Relaxed structures from a DFT study of an adlayer of Al(CH3) on Co(0001)

They can include metastable forms and reference structures, such as a clean host or a free molecule. Learned potentials proposed many of the starting structures, and made any amorphous part.

A slab (Al5C5Co64H15, net moment 99.1 μB), relaxed in rev-vdW-DF2 with the first 32 atoms held:
89
Lattice="9.913 0 0 -4.9565 8.5849 0 0 0 25" pbc="T T F"
Co 0 1.431 6
Co 2.478 1.431 6
Co 4.957 1.431 6
Co 7.435 1.431 6
Co -1.239 3.577 6
Co 1.239 3.577 6
Co 3.717 3.577 6
Co 6.196 3.577 6
Co -2.478 5.723 6
Co 0 5.723 6
Co 2.478 5.723 6
Co 4.957 5.723 6
Co -3.717 7.87 6
Co -1.239 7.87 6
Co 1.239 7.87 6
Co 3.717 7.87 6
Co 1.239 0.715 8.001
Co 3.717 0.715 8.001
Co 6.196 0.715 8.001
Co 8.674 0.715 8.001
Co 0 2.862 8.001
Co 2.478 2.862 8.001
Co 4.957 2.862 8.001
Co 7.435 2.862 8.001
Co -1.239 5.008 8.001
Co 1.239 5.008 8.001
Co 3.717 5.008 8.001
Co 6.196 5.008 8.001
Co -2.478 7.154 8.001
Co 0 7.154 8.001
Co 2.478 7.154 8.001
Co 4.957 7.154 8.001
Co 2.486 1.439 10.04
Co 7.425 1.428 10.036
Co -0.004 1.453 10.006
Co -1.225 3.566 10.005
Co 3.716 3.567 10.03
Co 6.182 3.581 10.031
Co -2.485 5.737 10.02
Co 0.01 5.728 10.039
Co 2.466 5.73 10.029
Co 4.968 5.731 10.005
Co -3.711 7.862 10.021
Co 1.236 7.875 10.048
Co 3.713 7.86 10.028
Co 4.957 1.43 10.05
Co 1.236 3.578 10.053
Co -1.237 7.873 10.052
Co 1.181 0.693 11.917
Co 8.715 0.696 11.944
Co 7.436 2.912 11.948
Co -1.293 4.976 11.913
Co 3.766 5.04 11.903
Co 3.694 0.723 12.032
Co 6.218 0.731 12.037
Co -0.018 2.857 12.04
Co 2.481 2.881 12.039
Co 4.955 2.872 12.038
Co 1.255 5.006 12.038
Co 6.192 5.012 11.978
Co -0.009 7.134 12.033
Co -2.48 7.158 12.024
Co 2.484 7.155 12.034
Co 4.955 7.154 11.978
Al 4.96 0.006 13.933
Al 2.267 1.384 13.903
Al 7.587 1.517 13.887
Al 2.69 4.419 13.907
Al -0.153 5.56 13.9
C 1.841 1.273 15.824
C 7.881 1.682 15.823
C 3.101 4.662 15.819
C -0.473 5.236 15.818
C 4.987 0.005 15.916
H -1.093 2.219 16.01
H -0.359 4.164 16.037
H 4.076 4.2 16.046
H 3.181 5.739 16.042
H 1.585 0.234 16.089
H 0.967 1.901 16.051
H -1.506 5.522 16.08
H 7.952 0.697 16.31
H 5.002 1.033 16.308
H 7.068 2.247 16.304
H -0.855 8.083 16.324
H 0.925 8.073 16.296
H 2.67 1.601 16.466
H 2.347 4.225 16.489
H 0.215 5.79 16.471

A slab (Al5C5Co64H15, net moment 99.2 μB), relaxed in rev-vdW-DF2 with the first 32 atoms held:
89
Lattice="9.913 0 0 -4.9565 8.5849 0 0 0 25" pbc="T T F"
Co 0 1.431 6
Co 2.478 1.431 6
Co 4.957 1.431 6
Co 7.435 1.431 6
Co -1.239 3.577 6
Co 1.239 3.577 6
Co 3.717 3.577 6
Co 6.196 3.577 6
Co -2.478 5.723 6
Co 0 5.723 6
Co 2.478 5.723 6
Co 4.957 5.723 6
Co -3.717 7.87 6
Co -1.239 7.87 6
Co 1.239 7.87 6
Co 3.717 7.87 6
Co 1.239 0.715 8.001
Co 3.717 0.715 8.001
Co 6.196 0.715 8.001
Co 8.674 0.715 8.001
Co 0 2.862 8.001
Co 2.478 2.862 8.001
Co 4.957 2.862 8.001
Co 7.435 2.862 8.001
Co -1.239 5.008 8.001
Co 1.239 5.008 8.001
Co 3.717 5.008 8.001
Co 6.196 5.008 8.001
Co -2.478 7.154 8.001
Co 0 7.154 8.001
Co 2.478 7.154 8.001
Co 4.957 7.154 8.001
Co 0.002 1.435 10.033
Co 2.476 1.425 9.983
Co 4.947 1.434 10.035
Co 7.431 1.439 9.99
Co -1.236 3.569 10.021
Co 1.226 3.591 10.035
Co 3.724 3.592 10.034
Co 6.187 3.568 10.021
Co -2.482 5.744 10.002
Co -3.721 7.861 10.047
Co -1.241 7.862 10.047
Co 1.238 7.861 10.042
Co 3.712 7.862 10.04
Co 0.008 5.734 10.053
Co 2.475 5.725 10.052
Co 4.943 5.733 10.052
Co 6.232 0.75 11.935
Co 8.627 0.75 11.933
Co 2.473 2.812 11.91
Co -1.295 4.983 11.929
Co 6.24 4.982 11.928
Co 1.268 0.738 11.957
Co 3.675 0.736 11.96
Co -0.001 2.858 12.045
Co 4.948 2.858 12.042
Co 7.43 2.865 11.974
Co 1.229 4.999 12.049
Co 3.716 4.997 12.049
Co -2.484 7.139 12.044
Co 2.473 7.168 12.048
Co -0.009 7.187 12.059
Co 4.954 7.185 12.057
Al -0.088 0.17 13.894
Al 5.023 0.175 13.898
Al 2.47 4.108 13.912
Al -0.157 5.678 13.91
Al 5.107 5.677 13.909
C -0.18 0.496 15.832
C 5.118 0.503 15.836
C 2.474 3.643 15.829
C -0.502 5.545 15.848
C 5.448 5.543 15.847
H -0.514 1.53 16.013
H 5.435 1.543 16.016
H 1.586 3.036 16.067
H 3.369 3.047 16.067
H -0.779 4.512 16.112
H 5.75 4.516 16.107
H -1.338 6.202 16.134
H 6.267 6.219 16.139
H 0.799 0.361 16.317
H 4.144 0.351 16.327
H 0.894 8.423 16.319
H 4.058 8.403 16.319
H 2.468 4.525 16.486
H 0.372 5.827 16.454
H 4.565 5.801 16.451

A slab (Al5C5Co64H15, net moment 99.3 μB), relaxed in rev-vdW-DF2 with the first 32 atoms held:
89
Lattice="9.913 0 0 -4.9565 8.5849 0 0 0 25" pbc="T T F"
Co 0 1.431 6
Co 2.478 1.431 6
Co 4.957 1.431 6
Co 7.435 1.431 6
Co -1.239 3.577 6
Co 1.239 3.577 6
Co 3.717 3.577 6
Co 6.196 3.577 6
Co -2.478 5.723 6
Co 0 5.723 6
Co 2.478 5.723 6
Co 4.957 5.723 6
Co -3.717 7.87 6
Co -1.239 7.87 6
Co 1.239 7.87 6
Co 3.717 7.87 6
Co 1.239 0.715 8.001
Co 3.717 0.715 8.001
Co 6.196 0.715 8.001
Co 8.674 0.715 8.001
Co 0 2.862 8.001
Co 2.478 2.862 8.001
Co 4.957 2.862 8.001
Co 7.435 2.862 8.001
Co -1.239 5.008 8.001
Co 1.239 5.008 8.001
Co 3.717 5.008 8.001
Co 6.196 5.008 8.001
Co -2.478 7.154 8.001
Co 0 7.154 8.001
Co 2.478 7.154 8.001
Co 4.957 7.154 8.001
Co -0.011 1.439 10.04
Co 2.483 1.428 9.989
Co 4.947 1.444 10.022
Co 1.226 3.582 10.039
Co 3.719 3.583 10.033
Co 6.198 3.564 10.036
Co -2.465 5.727 10.036
Co 2.467 5.73 10.047
Co 4.947 5.729 9.986
Co -3.722 7.865 10.034
Co -1.254 7.871 10.022
Co 1.252 7.862 10.001
Co 3.706 7.877 10.048
Co 7.444 1.439 10.052
Co -1.242 3.579 10.051
Co -0.001 5.711 10.052
Co 1.284 0.74 11.93
Co 6.142 0.689 11.928
Co 2.479 2.81 11.929
Co 6.144 5.038 11.912
Co -0.004 7.214 11.929
Co 3.714 0.717 11.977
Co 0.005 2.859 12.048
Co 4.947 2.872 12.044
Co 3.745 5.033 11.961
Co 4.949 7.119 11.962
Co -2.491 7.157 12.044
Co 2.458 7.166 12.045
Co 8.69 0.703 12.055
Co 7.415 2.871 12.051
Co -1.255 5.021 12.051
Co 1.26 4.998 12.055
Al 0.18 0.003 13.896
Al 7.312 1.33 13.908
Al 2.574 4.131 13.895
Al 7.258 4.398 13.915
Al 0.034 5.877 13.909
C 7.019 1.102 15.846
C 2.811 3.863 15.829
C 6.857 4.629 15.832
C 0.099 6.24 15.847
C -4.434 8.53 15.832
H 3.518 3.035 15.997
H -3.394 8.217 16.012
H 7.11 0.041 16.122
H 6.005 1.437 16.117
H 5.873 4.189 16.061
H -3.097 5.701 16.08
H 1.108 6.568 16.142
H -0.608 7.045 16.103
H 0.386 0.94 16.286
H 1.86 3.6 16.318
H 3.209 4.763 16.324
H 4.811 7.825 16.352
H 7.739 1.673 16.451
H -2.312 4.156 16.49
H -0.158 5.356 16.45

A slab (Al6C6Co64H18, net moment 98 μB), relaxed in rev-vdW-DF2 with the first 32 atoms held:
94
Lattice="9.913 0 0 -4.9565 8.5849 0 0 0 25" pbc="T T F"
Co 0 1.431 6
Co 2.478 1.431 6
Co 4.957 1.431 6
Co 7.435 1.431 6
Co -1.239 3.577 6
Co 1.239 3.577 6
Co 3.717 3.577 6
Co 6.196 3.577 6
Co -2.478 5.723 6
Co 0 5.723 6
Co 2.478 5.723 6
Co 4.957 5.723 6
Co -3.717 7.87 6
Co -1.239 7.87 6
Co 1.239 7.87 6
Co 3.717 7.87 6
Co 1.239 0.715 8.001
Co 3.717 0.715 8.001
Co 6.196 0.715 8.001
Co 8.674 0.715 8.001
Co 0 2.862 8.001
Co 2.478 2.862 8.001
Co 4.957 2.862 8.001
Co 7.435 2.862 8.001
Co -1.239 5.008 8.001
Co 1.239 5.008 8.001
Co 3.717 5.008 8.001
Co 6.196 5.008 8.001
Co -2.478 7.154 8.001
Co 0 7.154 8.001
Co 2.478 7.154 8.001
Co 4.957 7.154 8.001
Co 0.015 1.424 9.994
Co 2.465 1.443 10.039
Co 4.962 1.439 10.035
Co 7.414 1.42 9.995
Co -1.245 3.599 9.995
Co 1.246 3.592 10.042
Co 6.177 3.58 10.042
Co -2.487 5.711 10.039
Co -0.003 5.715 10.037
Co -3.73 7.877 10.036
Co -1.241 7.87 9.96
Co 1.249 7.873 10.04
Co 3.72 7.856 10.042
Co 3.711 3.583 10.052
Co 2.48 5.725 10.052
Co 4.951 5.721 10.052
Co 3.71 0.662 11.908
Co 8.673 0.777 11.914
Co -0.058 2.837 11.914
Co 7.48 2.831 11.916
Co -2.434 7.183 11.909
Co -0.052 7.186 11.913
Co 4.935 2.838 12.038
Co 2.451 2.864 12.036
Co 1.22 5.039 12.039
Co 3.712 5.011 12.041
Co 6.203 4.988 12.039
Co 2.484 7.178 12.04
Co 4.982 7.153 12.036
Co 1.225 0.723 12.058
Co 6.2 0.723 12.054
Co -1.245 5 12.053
Al 3.646 1.968 13.901
Al 6.315 3.431 13.898
Al 1.05 3.544 13.896
Al -3.535 6.474 13.902
Al 1.108 6.588 13.905
Al 3.779 8.048 13.897
C 3.534 1.58 15.833
C 6.589 3.138 15.831
C 0.655 3.445 15.828
C -3.146 6.564 15.834
C 0.834 6.871 15.839
C 3.89 8.432 15.83
H -0.057 0.203 16.085
H 8.128 0.632 16.11
H 4.254 0.796 16.112
H 2.525 1.22 16.085
H 6.395 2.085 16.082
H 0.333 2.43 16.104
H 7.628 3.368 16.113
H -0.161 4.139 16.08
H -2.331 5.869 16.087
H -0.204 6.639 16.12
H -2.826 7.579 16.117
H 1.028 7.923 16.096
H 1.524 3.708 16.449
H 5.924 3.759 16.45
H 3.682 7.545 16.446
H 3.739 2.466 16.453
H 1.501 6.247 16.453
H 5.896 6.298 16.451

A slab (Al6C6Co64H18, net moment 97.8 μB), relaxed in rev-vdW-DF2 with the first 32 atoms held:
94
Lattice="9.913 0 0 -4.9565 8.5849 0 0 0 25" pbc="T T F"
Co 0 1.431 6
Co 2.478 1.431 6
Co 4.957 1.431 6
Co 7.435 1.431 6
Co -1.239 3.577 6
Co 1.239 3.577 6
Co 3.717 3.577 6
Co 6.196 3.577 6
Co -2.478 5.723 6
Co 0 5.723 6
Co 2.478 5.723 6
Co 4.957 5.723 6
Co -3.717 7.87 6
Co -1.239 7.87 6
Co 1.239 7.87 6
Co 3.717 7.87 6
Co 1.239 0.715 8.001
Co 3.717 0.715 8.001
Co 6.196 0.715 8.001
Co 8.674 0.715 8.001
Co 0 2.862 8.001
Co 2.478 2.862 8.001
Co 4.957 2.862 8.001
Co 7.435 2.862 8.001
Co -1.239 5.008 8.001
Co 1.239 5.008 8.001
Co 3.717 5.008 8.001
Co 6.196 5.008 8.001
Co -2.478 7.154 8.001
Co 0 7.154 8.001
Co 2.478 7.154 8.001
Co 4.957 7.154 8.001
Co -0.007 1.43 10.027
Co 4.967 1.439 10.033
Co 2.476 1.455 10.001
Co -1.258 3.571 10
Co 1.256 3.569 10.001
Co -2.487 5.721 10.029
Co -0.003 5.747 10.001
Co 2.488 5.732 10.033
Co -3.735 7.862 10
Co -1.224 7.861 10.001
Co 7.433 1.433 10.055
Co 3.717 3.58 10.055
Co 6.194 3.579 10.055
Co 4.954 5.725 10.056
Co 1.238 7.872 10.054
Co 3.716 7.872 10.055
Co 1.281 0.691 11.93
Co 3.661 0.689 11.904
Co -0.003 2.916 11.93
Co -1.199 4.985 11.933
Co 1.183 4.982 11.904
Co -2.481 7.206 11.934
Co 6.184 0.717 12.027
Co 8.714 0.744 12.031
Co 2.455 2.854 12.045
Co 4.946 2.851 12.028
Co 7.447 2.874 12.047
Co 3.702 5.01 12.028
Co 6.23 5.032 12.033
Co -0.023 7.147 12.045
Co 2.47 7.149 12.028
Co 4.969 7.166 12.047
Al 7.487 0.034 13.93
Al 4.764 1.31 13.895
Al 0.205 1.549 13.87
Al 4.994 4.316 13.93
Al 2.28 5.617 13.895
Al -2.288 5.831 13.873
C 4.359 1.054 15.807
C 0.551 1.75 15.796
C 1.857 5.399 15.809
C -1.97 6.012 15.806
C 7.578 0.086 15.911
H 1.494 2.296 15.938
C 5.055 4.347 15.913
H 3.379 1.49 16.05
H 0.905 5.899 16.041
H -1.029 6.554 15.973
H -0.648 8.565 16.038
H 1.738 4.334 16.052
H 0.646 0.776 16.299
H 7.599 1.125 16.273
H -0.247 2.319 16.298
H 4.181 3.843 16.347
H 5.959 3.84 16.285
H -1.885 5.031 16.298
H 5.071 5.382 16.288
H -2.776 6.575 16.3
H 3.532 8.169 16.274
H 1.756 8.171 16.366
H 5.109 1.51 16.467
H 2.631 5.817 16.466

A slab (Al6C6Co64H18, net moment 98 μB), relaxed in rev-vdW-DF2 with the first 32 atoms held:
94
Lattice="9.913 0 0 -4.9565 8.5849 0 0 0 25" pbc="T T F"
Co 0 1.431 6
Co 2.478 1.431 6
Co 4.957 1.431 6
Co 7.435 1.431 6
Co -1.239 3.577 6
Co 1.239 3.577 6
Co 3.717 3.577 6
Co 6.196 3.577 6
Co -2.478 5.723 6
Co 0 5.723 6
Co 2.478 5.723 6
Co 4.957 5.723 6
Co -3.717 7.87 6
Co -1.239 7.87 6
Co 1.239 7.87 6
Co 3.717 7.87 6
Co 1.239 0.715 8.001
Co 3.717 0.715 8.001
Co 6.196 0.715 8.001
Co 8.674 0.715 8.001
Co 0 2.862 8.001
Co 2.478 2.862 8.001
Co 4.957 2.862 8.001
Co 7.435 2.862 8.001
Co -1.239 5.008 8.001
Co 1.239 5.008 8.001
Co 3.717 5.008 8.001
Co 6.196 5.008 8.001
Co -2.478 7.154 8.001
Co 0 7.154 8.001
Co 2.478 7.154 8.001
Co 4.957 7.154 8.001
Co 0.014 1.421 9.994
Co 2.466 1.438 10.036
Co 4.963 1.444 10.039
Co 7.413 1.424 9.996
Co -1.241 3.6 9.995
Co 1.252 3.581 10.041
Co 6.184 3.592 10.042
Co -2.482 5.715 10.036
Co 0.002 5.712 10.041
Co -3.735 7.875 10.039
Co -1.241 7.871 9.96
Co 1.244 7.875 10.037
Co 3.708 7.856 10.041
Co 3.717 3.582 10.051
Co 2.477 5.72 10.052
Co 4.949 5.726 10.051
Co 3.714 0.662 11.909
Co 8.667 0.778 11.914
Co -0.055 2.831 11.913
Co 7.484 2.837 11.916
Co -2.436 7.187 11.908
Co -0.053 7.183 11.913
Co 2.492 2.839 12.035
Co 4.977 2.865 12.038
Co 1.221 4.99 12.039
Co 3.712 5.01 12.041
Co 6.205 5.037 12.038
Co 2.442 7.154 12.038
Co 4.94 7.176 12.035
Co 1.226 0.723 12.058
Co 6.2 0.724 12.054
Co -1.244 5 12.055
Al 3.778 1.972 13.901
Al 1.114 3.432 13.896
Al 6.381 3.545 13.898
Al 1.047 6.475 13.904
Al -3.601 6.587 13.901
Al 3.651 8.049 13.896
C 3.893 1.586 15.833
C 0.836 3.14 15.829
C 6.77 3.453 15.831
C 0.664 6.568 15.838
C -3.323 6.877 15.833
C 3.538 8.442 15.828
H 7.489 0.227 16.077
H 9.22 0.637 16.105
H 3.165 0.811 16.116
H 4.899 1.214 16.081
H 1.017 2.084 16.079
H 7.08 2.436 16.116
H -0.198 3.385 16.113
H -2.321 4.14 16.081
H -0.158 5.883 16.092
H -2.286 6.636 16.115
H 0.358 7.586 16.123
H -3.506 7.932 16.085
H 5.902 3.73 16.448
H 1.512 3.752 16.445
H 3.702 2.475 16.451
H 1.534 6.29 16.452
H 5.918 6.262 16.45
H 3.736 7.557 16.451

A slab (Al6C6Co64H18, net moment 98.2 μB), relaxed in rev-vdW-DF2 with the first 32 atoms held:
94
Lattice="9.913 0 0 -4.9565 8.5849 0 0 0 25" pbc="T T F"
Co 0 1.431 6
Co 2.478 1.431 6
Co 4.957 1.431 6
Co 7.435 1.431 6
Co -1.239 3.577 6
Co 1.239 3.577 6
Co 3.717 3.577 6
Co 6.196 3.577 6
Co -2.478 5.723 6
Co 0 5.723 6
Co 2.478 5.723 6
Co 4.957 5.723 6
Co -3.717 7.87 6
Co -1.239 7.87 6
Co 1.239 7.87 6
Co 3.717 7.87 6
Co 1.239 0.715 8.001
Co 3.717 0.715 8.001
Co 6.196 0.715 8.001
Co 8.674 0.715 8.001
Co 0 2.862 8.001
Co 2.478 2.862 8.001
Co 4.957 2.862 8.001
Co 7.435 2.862 8.001
Co -1.239 5.008 8.001
Co 1.239 5.008 8.001
Co 3.717 5.008 8.001
Co 6.196 5.008 8.001
Co -2.478 7.154 8.001
Co 0 7.154 8.001
Co 2.478 7.154 8.001
Co 4.957 7.154 8.001
Co 0.002 1.425 10.014
Co 2.472 1.441 10.01
Co 4.962 1.447 10.04
Co 7.41 1.419 9.995
Co -1.233 3.586 9.98
Co 1.24 3.578 10.036
Co 3.721 3.57 10.016
Co -0.02 5.737 10.016
Co 2.49 5.742 10.001
Co -3.737 7.874 10.007
Co -1.231 7.855 9.997
Co 3.719 7.854 10.046
Co 6.176 3.595 10.064
Co -2.488 5.705 10.069
Co 4.97 5.725 10.097
Co 1.234 7.868 10.077
Co 3.707 0.664 11.905
Co 8.62 0.747 11.923
Co 7.498 2.841 11.889
Co 1.24 5.085 11.911
Co -2.499 7.218 11.927
Co 1.271 0.745 12.007
Co 6.184 0.739 12.024
Co -0.03 2.82 11.997
Co 2.46 2.87 12.042
Co -1.171 4.942 12.002
Co 3.642 4.976 11.966
Co -0.037 7.148 12.016
Co 2.486 7.156 12.029
Co 4.934 2.856 12.072
Co 4.958 7.199 12.079
Co 6.24 5.001 12.225
Al 9.765 0.2 13.909
Al 3.621 1.923 13.91
Al 6.42 3.198 13.933
Al 1.187 3.816 13.88
Al -2.107 6.018 13.912
Al 4.692 5.738 13.953
C 3.595 1.487 15.835
C 6.804 2.81 15.831
C 0.993 4.095 15.821
C -1.84 6.365 15.834
C -0.208 0.464 15.86
C 4.288 5.619 15.887
H 4.317 0.68 16.031
H 6.608 1.748 16.043
H 7.866 3.001 16.048
H -0.798 6.674 16.013
H 2.599 1.132 16.139
H 0.02 1.506 16.129
H -0.049 3.937 16.137
H 1.255 5.139 16.057
H 8.695 0.234 16.235
H 3.979 4.6 16.164
H 3.466 6.301 16.153
H -2.493 7.185 16.171
H 1.637 3.438 16.422
H -4.456 8.394 16.389
H 3.863 2.341 16.474
H 6.198 3.414 16.522
H -2.049 5.483 16.456
H 5.163 5.886 16.499

A slab (Al7C7Co64H21, net moment 96.9 μB), relaxed in rev-vdW-DF2 with the first 32 atoms held:
99
Lattice="9.913 0 0 -4.9565 8.5849 0 0 0 25" pbc="T T F"
Co 0 1.431 6
Co 2.478 1.431 6
Co 4.957 1.431 6
Co 7.435 1.431 6
Co -1.239 3.577 6
Co 1.239 3.577 6
Co 3.717 3.577 6
Co 6.196 3.577 6
Co -2.478 5.723 6
Co 0 5.723 6
Co 2.478 5.723 6
Co 4.957 5.723 6
Co -3.717 7.87 6
Co -1.239 7.87 6
Co 1.239 7.87 6
Co 3.717 7.87 6
Co 1.239 0.715 8.001
Co 3.717 0.715 8.001
Co 6.196 0.715 8.001
Co 8.674 0.715 8.001
Co 0 2.862 8.001
Co 2.478 2.862 8.001
Co 4.957 2.862 8.001
Co 7.435 2.862 8.001
Co -1.239 5.008 8.001
Co 1.239 5.008 8.001
Co 3.717 5.008 8.001
Co 6.196 5.008 8.001
Co -2.478 7.154 8.001
Co 0 7.154 8.001
Co 2.478 7.154 8.001
Co 4.957 7.154 8.001
Co 0.007 1.402 9.98
Co 2.467 1.434 10.039
Co 4.969 1.439 10.004
Co 7.43 1.437 10.016
Co -1.258 3.603 9.976
Co 1.257 3.583 10.033
Co 6.189 3.576 10.021
Co 0.009 5.721 10.042
Co 2.463 5.722 10.026
Co 4.957 5.72 9.993
Co -3.706 7.88 10.026
Co -1.245 7.871 10.014
Co 1.242 7.858 10.02
Co 3.712 3.569 10.071
Co -2.479 5.733 10.081
Co 3.713 7.861 10.055
Co -0.075 2.819 11.839
Co 3.774 0.759 11.931
Co 1.176 0.743 12.013
Co 6.208 0.664 11.967
Co 8.658 0.763 11.991
Co 4.978 2.848 12.046
Co 7.467 2.897 11.963
Co -1.189 4.973 12.034
Co 6.143 4.968 11.998
Co 3.728 5.088 11.961
Co 5.028 7.121 11.96
Co -0.048 7.179 11.969
Co 2.445 2.826 12.113
Co 1.239 4.979 12.063
Co -2.472 7.2 12.058
Co 2.478 7.152 12.054
Al 2.601 0.195 13.9
Al 6.308 2.071 13.896
Al 0.788 3.38 13.893
Al 3.795 3.715 13.918
Al -2.549 5.725 13.908
Al 1.16 6.473 13.931
Al 3.868 7.857 13.89
C 2.854 0.455 15.843
C 6.514 1.835 15.845
C 0.291 3.087 15.782
C 4.247 7.894 15.828
H 0.014 2.031 15.92
C 3.753 4.099 15.863
C -2.649 5.496 15.867
C 0.893 6.646 15.887
H 3.877 0.818 16.026
H -0.587 3.697 16.041
H -4.643 8.251 16.017
H 6.313 0.789 16.12
H 7.106 4.442 16.134
H 2.958 4.818 16.106
H 0.103 7.386 16.087
H 2.159 1.205 16.244
H 7.544 2.071 16.154
H 4.71 4.527 16.192
H 0.585 5.695 16.342
H -3.484 6.081 16.279
H 4.162 6.883 16.256
H 5.831 2.471 16.424
H 3.568 3.185 16.447
H -1.726 5.835 16.358
H 1.804 6.983 16.401
H -2.238 8.113 16.418
H 3.555 8.551 16.373
H 1.094 3.328 16.493

A slab (Al7C7Co64H21, net moment 96.9 μB), relaxed in rev-vdW-DF2 with the first 32 atoms held:
99
Lattice="9.913 0 0 -4.9565 8.5849 0 0 0 25" pbc="T T F"
Co 0 1.431 6
Co 2.478 1.431 6
Co 4.957 1.431 6
Co 7.435 1.431 6
Co -1.239 3.577 6
Co 1.239 3.577 6
Co 3.717 3.577 6
Co 6.196 3.577 6
Co -2.478 5.723 6
Co 0 5.723 6
Co 2.478 5.723 6
Co 4.957 5.723 6
Co -3.717 7.87 6
Co -1.239 7.87 6
Co 1.239 7.87 6
Co 3.717 7.87 6
Co 1.239 0.715 8.001
Co 3.717 0.715 8.001
Co 6.196 0.715 8.001
Co 8.674 0.715 8.001
Co 0 2.862 8.001
Co 2.478 2.862 8.001
Co 4.957 2.862 8.001
Co 7.435 2.862 8.001
Co -1.239 5.008 8.001
Co 1.239 5.008 8.001
Co 3.717 5.008 8.001
Co 6.196 5.008 8.001
Co -2.478 7.154 8.001
Co 0 7.154 8.001
Co 2.478 7.154 8.001
Co 4.957 7.154 8.001
Co 4.957 5.723 9.933
Co -0.005 1.44 10.034
Co 2.468 1.419 10.047
Co 4.948 1.428 10.049
Co 7.431 1.446 10.046
Co -1.23 3.577 10.032
Co 1.233 3.57 10.034
Co 3.709 3.557 10.024
Co 6.186 3.561 10.01
Co -2.46 5.728 10.024
Co 0.014 5.72 10.046
Co 2.467 5.74 10.01
Co -3.7 7.872 10.01
Co -1.234 7.864 10.049
Co 1.24 7.878 10.047
Co 3.702 7.885 10.024
Co 3.77 5.048 11.87
Co 6.136 5.033 11.872
Co 4.963 7.089 11.87
Co 1.171 0.655 12.002
Co 3.7 0.702 12.021
Co 6.194 0.739 12.02
Co 8.659 0.729 12.006
Co 2.471 2.84 12.008
Co -0.002 2.863 12.022
Co 4.949 2.877 12.045
Co 7.415 2.953 11.998
Co -1.221 5.017 12.006
Co 1.325 4.98 11.998
Co -2.491 7.143 12.046
Co 0.019 7.146 12.02
Co 2.494 7.151 12.048
Al 4.959 0.001 13.93
Al 2.32 1.374 13.912
Al 7.471 1.598 13.909
Al 2.845 4.281 13.871
Al -2.655 4.624 13.873
Al 0.131 5.611 13.909
Al 4.762 8.271 13.873
C 3.465 4.236 15.745
C -2.919 5.178 15.749
C 4.417 7.766 15.749
H 4.314 3.537 15.809
H -2.737 6.263 15.814
H 3.386 7.38 15.817
C 4.964 0 15.917
C 1.982 1.307 15.87
C 7.58 1.934 15.865
C 0.361 5.35 15.866
H 1.065 1.867 16.118
H -1.391 2.451 16.11
H 0.334 4.276 16.113
H 5.965 4.982 16.075
H 3.81 5.227 16.067
H 5.102 6.973 16.076
H 1.848 0.273 16.218
H 6.75 2.566 16.211
H 1.323 5.751 16.214
H 4.949 1.026 16.311
H -0.873 8.058 16.312
H 0.904 8.085 16.31
H 9.47 0.021 16.446
H 7.545 1 16.436
H 2.811 1.743 16.438
H 2.691 3.902 16.446
H -2.241 4.674 16.447
H -0.431 5.849 16.436

A slab (Al7C7Co64H21, net moment 96.9 μB), relaxed in rev-vdW-DF2 with the first 32 atoms held:
99
Lattice="9.913 0 0 -4.9565 8.5849 0 0 0 25" pbc="T T F"
Co 0 1.431 6
Co 2.478 1.431 6
Co 4.957 1.431 6
Co 7.435 1.431 6
Co -1.239 3.577 6
Co 1.239 3.577 6
Co 3.717 3.577 6
Co 6.196 3.577 6
Co -2.478 5.723 6
Co 0 5.723 6
Co 2.478 5.723 6
Co 4.957 5.723 6
Co -3.717 7.87 6
Co -1.239 7.87 6
Co 1.239 7.87 6
Co 3.717 7.87 6
Co 1.239 0.715 8.001
Co 3.717 0.715 8.001
Co 6.196 0.715 8.001
Co 8.674 0.715 8.001
Co 0 2.862 8.001
Co 2.478 2.862 8.001
Co 4.957 2.862 8.001
Co 7.435 2.862 8.001
Co -1.239 5.008 8.001
Co 1.239 5.008 8.001
Co 3.717 5.008 8.001
Co 6.196 5.008 8.001
Co -2.478 7.154 8.001
Co 0 7.154 8.001
Co 2.478 7.154 8.001
Co 4.957 7.154 8.001
Co 0.006 1.402 9.98
Co 2.467 1.434 10.04
Co 4.969 1.439 10.003
Co 7.43 1.436 10.016
Co -1.258 3.603 9.976
Co 1.257 3.584 10.034
Co 6.189 3.576 10.021
Co 0.009 5.721 10.042
Co 2.463 5.722 10.026
Co 4.957 5.719 9.993
Co -3.706 7.881 10.026
Co -1.246 7.871 10.014
Co 1.242 7.858 10.02
Co 3.712 3.569 10.072
Co -2.479 5.733 10.081
Co 3.713 7.861 10.055
Co -0.076 2.819 11.839
Co 3.775 0.758 11.93
Co 1.175 0.742 12.013
Co 6.207 0.663 11.967
Co 8.657 0.763 11.991
Co 4.979 2.847 12.047
Co 7.467 2.896 11.961
Co -1.19 4.973 12.034
Co 6.143 4.968 11.998
Co 3.728 5.087 11.962
Co 5.028 7.12 11.96
Co -0.049 7.177 11.97
Co 2.445 2.825 12.114
Co 1.239 4.977 12.063
Co -2.473 7.201 12.058
Co 2.478 7.151 12.055
Al 2.6 0.197 13.899
Al 6.311 2.072 13.896
Al 0.789 3.377 13.894
Al 3.798 3.714 13.919
Al -2.549 5.727 13.908
Al 1.161 6.472 13.932
Al 3.869 7.856 13.89
C 2.853 0.453 15.843
C 6.52 1.833 15.845
C 0.289 3.086 15.783
C 4.248 7.889 15.828
H 0.011 2.03 15.922
C 3.754 4.096 15.863
C -2.65 5.497 15.866
C 0.893 6.645 15.887
H 3.878 0.813 16.027
H -0.588 3.697 16.041
H -4.643 8.248 16.018
H 6.31 0.788 16.118
H 7.105 4.443 16.132
H 2.956 4.812 16.107
H 0.099 7.38 16.088
H 2.159 1.205 16.244
H 7.552 2.06 16.151
H 4.71 4.528 16.194
H 0.591 5.692 16.343
H -3.485 6.082 16.279
H 4.163 6.877 16.251
H 5.843 2.474 16.425
H 3.573 3.182 16.448
H -1.726 5.836 16.358
H 1.803 6.987 16.401
H -2.24 8.11 16.416
H 3.555 8.544 16.374
H 1.092 3.325 16.495
